Relaxed structures: Fm-3m GeTe(111) on R-3c Al2O3(0001)

4 cells of GeTe(111) on 3 of Al2O3(0001), with [10-1] along [10-10]; the film is strained by −2.2% and −2.2% in the plane and +2.1% along its normal. The learned potential PET-MAD placed the film on the substrate, for up to three pairs of terminations. DFT then relaxed up to 6 Å on each side of the interface, with the rest of the substrate held and the rest of the film rigid, and the same atoms of each slab alone.

The interface (48 Al, 28 Ge, 72 O and 28 Te atoms), relaxed in r2SCAN+rVV10:
176
Lattice="0 8.2256 0 -7.1236 -4.1128 0 0 0 56" pbc="T T F"
Al -2.374 -1.37 7.1
Al -4.748 2.742 7.1
Al 0.001 2.742 7.1
O -6.32 -2.845 7.293
O -4.053 -1.332 7.292
O -6.249 0.062 7.292
O -1.5 0.062 7.292
O -3.945 1.268 7.293
O -6.427 2.781 7.292
O -1.678 2.781 7.292
O -3.874 4.175 7.292
O -1.571 5.381 7.293
Al -2.374 1.37 8.175
Al -4.749 5.483 8.175
Al 0 5.483 8.175
Al -4.749 0 8.438
Al 0 0 8.438
Al -2.374 4.112 8.438
O -5.489 -1.463 9.438
O -3.112 0.089 9.439
O -5.646 1.371 9.44
O -0.896 1.371 9.44
O -3.115 2.649 9.438
O -5.486 4.202 9.439
O -0.737 4.202 9.439
O -3.271 5.484 9.44
O -0.74 6.762 9.438
Al -4.749 2.741 10.314
Al 0 2.741 10.314
Al -2.374 6.854 10.314
Al -4.749 -2.742 10.771
Al -2.375 1.371 10.771
Al 0 5.484 10.771
O -6.396 -2.631 11.616
O -3.829 -1.371 11.616
O -6.396 -0.111 11.616
O -1.647 -0.111 11.616
O -4.022 1.482 11.616
O -6.203 2.742 11.616
O -1.454 2.742 11.616
O -4.022 4.001 11.616
O -1.647 5.595 11.616
Al -4.749 0 12.454
Al 0 0 12.454
Al -2.374 4.113 12.454
Al -2.374 -1.371 12.937
Al -4.749 2.742 12.937
Al 0 2.742 12.937
O -5.476 -1.259 13.775
O -3.295 0 13.775
O -5.476 1.26 13.775
O -0.727 1.259 13.775
O -3.102 2.853 13.775
O -5.669 4.113 13.775
O -0.92 4.113 13.775
O -3.102 5.372 13.775
O -0.727 6.966 13.775
Al -4.749 -2.742 14.613
Al -2.374 1.371 14.613
Al 0 5.484 14.613
Al -4.749 0 15.096
Al 0 0 15.096
Al -2.374 4.113 15.096
O -6.203 -2.742 15.934
O -4.022 -1.482 15.934
O -6.396 0.111 15.934
O -1.647 0.111 15.934
O -3.829 1.371 15.934
O -6.396 2.63 15.934
O -1.647 2.631 15.934
O -4.022 4.224 15.934
O -1.454 5.484 15.934
Al -2.374 -1.371 16.772
Al -4.749 2.742 16.772
Al 0 2.742 16.772
Al -4.749 -2.742 17.254
Al -2.374 1.371 17.254
Al 0 5.484 17.254
O -5.669 -1.371 18.092
O -3.102 -0.111 18.092
O -5.476 1.482 18.092
O -0.727 1.482 18.092
O -3.295 2.742 18.092
O -5.476 4.001 18.092
O -0.727 4.001 18.092
O -3.102 5.595 18.092
O -0.92 6.855 18.092
Al -4.752 0.007 18.922
Al -0.005 -0.003 18.931
Al -2.369 4.107 18.925
Al -2.361 -1.362 19.417
Al -4.752 2.728 19.412
Al -0.012 2.747 19.415
O -1.457 0.014 20.246
O -4.011 1.26 20.231
O -1.652 2.85 20.237
O -3.84 4.135 20.25
O -6.372 -2.849 20.26
O -4.036 -1.285 20.255
O -6.224 -0.027 20.287
O -6.382 2.849 20.298
O -1.644 5.397 20.296
Al -4.746 5.476 21.073
Al -2.37 1.385 21.235
Al -0.015 5.479 21.309
Al -4.759 -0.01 21.51
Al -0.011 0.005 21.538
Al -2.354 4.125 21.532
O -3.188 0.109 22.343
O -3.08 2.728 22.348
O -5.639 1.278 22.367
O -0.858 1.334 22.379
O -0.816 4.201 22.447
O -0.701 6.842 22.449
O -5.492 -1.487 22.539
O -5.46 4.195 22.469
O -3.251 5.534 22.466
Al -4.706 2.611 22.866
Al -2.322 -1.224 22.978
Al -0.12 2.747 23.033
Ge -4.709 5.47 23.9
Ge -4.313 1.807 25.162
Te -3.108 -0.537 25.648
Te -7.094 -2.257 25.666
Te -6.741 1.725 26.232
Te -3.125 3.822 26.395
Ge -5.729 -0.582 27.329
Ge -1.978 1.849 27.962
Ge -5.477 3.658 27.974
Ge -1.94 5.854 28.315
Te -0.695 3.712 29.601
Te -4.343 1.711 29.688
Te -4.323 -2.413 29.796
Te -0.761 -0.355 29.817
Ge -6.688 -2.416 31.474
Ge -3.127 -0.36 31.474
Ge -6.688 1.696 31.474
Ge -3.127 3.753 31.474
Te -5.501 -0.36 33.226
Te -1.939 1.696 33.226
Te -5.501 3.753 33.226
Te -1.939 5.809 33.226
Ge -4.314 -2.416 34.978
Ge -0.752 -0.36 34.978
Ge -4.314 1.696 34.978
Ge -0.752 3.753 34.978
Te -6.688 -2.416 36.73
Te -3.127 -0.36 36.73
Te -6.688 1.696 36.73
Te -3.127 3.753 36.73
Ge -5.501 -0.36 38.482
Ge -1.939 1.696 38.482
Ge -5.501 3.753 38.482
Ge -1.939 5.809 38.482
Te -4.314 -2.416 40.234
Te -0.752 -0.36 40.234
Te -4.314 1.696 40.234
Te -0.752 3.753 40.234
Ge -6.688 -2.416 41.986
Ge -3.127 -0.36 41.986
Ge -6.688 1.696 41.986
Ge -3.127 3.753 41.986
Te -1.978 1.699 43.696
Te -1.978 5.812 43.696
Te -5.532 -0.359 43.798
Te -5.532 3.754 43.798
Ge -4.247 -2.42 45.287
Ge -4.247 1.693 45.287
Ge -0.722 -0.351 45.773
Ge -0.722 3.762 45.773
Te -6.726 -2.41 47.327
Te -6.726 1.703 47.327
Te -3.195 -0.351 47.374
Te -3.195 3.762 47.374
Ge -1.943 1.703 48.76
Ge -1.943 5.816 48.76

The strained slab of Fm-3m GeTe(111) alone (28 Ge and 28 Te atoms), relaxed in r2SCAN+rVV10:
56
Lattice="0 8.2256 0 -7.1236 -4.1128 0 0 0 38.4" pbc="T T F"
Ge -4.413 -2.439 7.292
Ge -4.413 1.674 7.292
Te -6.783 -2.446 8.647
Te -3.126 -0.393 8.628
Te -6.783 1.667 8.647
Te -3.126 3.72 8.628
Ge -5.614 -0.372 10.194
Ge -5.614 3.74 10.194
Ge -2.025 1.687 10.689
Ge -2.025 5.8 10.689
Te -4.367 -2.434 12.227
Te -0.766 -0.383 12.183
Te -4.367 1.679 12.227
Te -0.766 3.73 12.183
Ge -6.742 -2.434 13.941
Ge -3.18 -0.377 13.941
Ge -6.742 1.679 13.941
Ge -3.18 3.735 13.941
Te -5.555 -0.377 15.693
Te -1.993 1.679 15.693
Te -5.555 3.735 15.693
Te -1.993 5.792 15.693
Ge -4.368 -2.434 17.445
Ge -0.806 -0.377 17.445
Ge -4.368 1.679 17.445
Ge -0.806 3.735 17.445
Te -6.742 -2.434 19.196
Te -3.18 -0.377 19.196
Te -6.742 1.679 19.196
Te -3.18 3.735 19.196
Ge -5.555 -0.377 20.948
Ge -1.993 1.679 20.948
Ge -5.555 3.735 20.948
Ge -1.993 5.792 20.948
Te -4.368 -2.434 22.7
Te -0.806 -0.377 22.7
Te -4.368 1.679 22.7
Te -0.806 3.735 22.7
Ge -6.742 -2.434 24.452
Ge -3.18 -0.377 24.452
Ge -6.742 1.679 24.452
Ge -3.18 3.735 24.452
Te -2.032 1.682 26.163
Te -2.032 5.794 26.163
Te -5.586 -0.376 26.265
Te -5.586 3.736 26.265
Ge -4.301 -2.438 27.754
Ge -4.301 1.675 27.754
Ge -0.776 -0.368 28.239
Ge -0.776 3.744 28.239
Te -6.78 -2.427 29.794
Te -3.249 -0.368 29.84
Te -6.78 1.686 29.794
Te -3.249 3.745 29.84
Ge -1.997 1.686 31.227
Ge -1.997 5.799 31.227
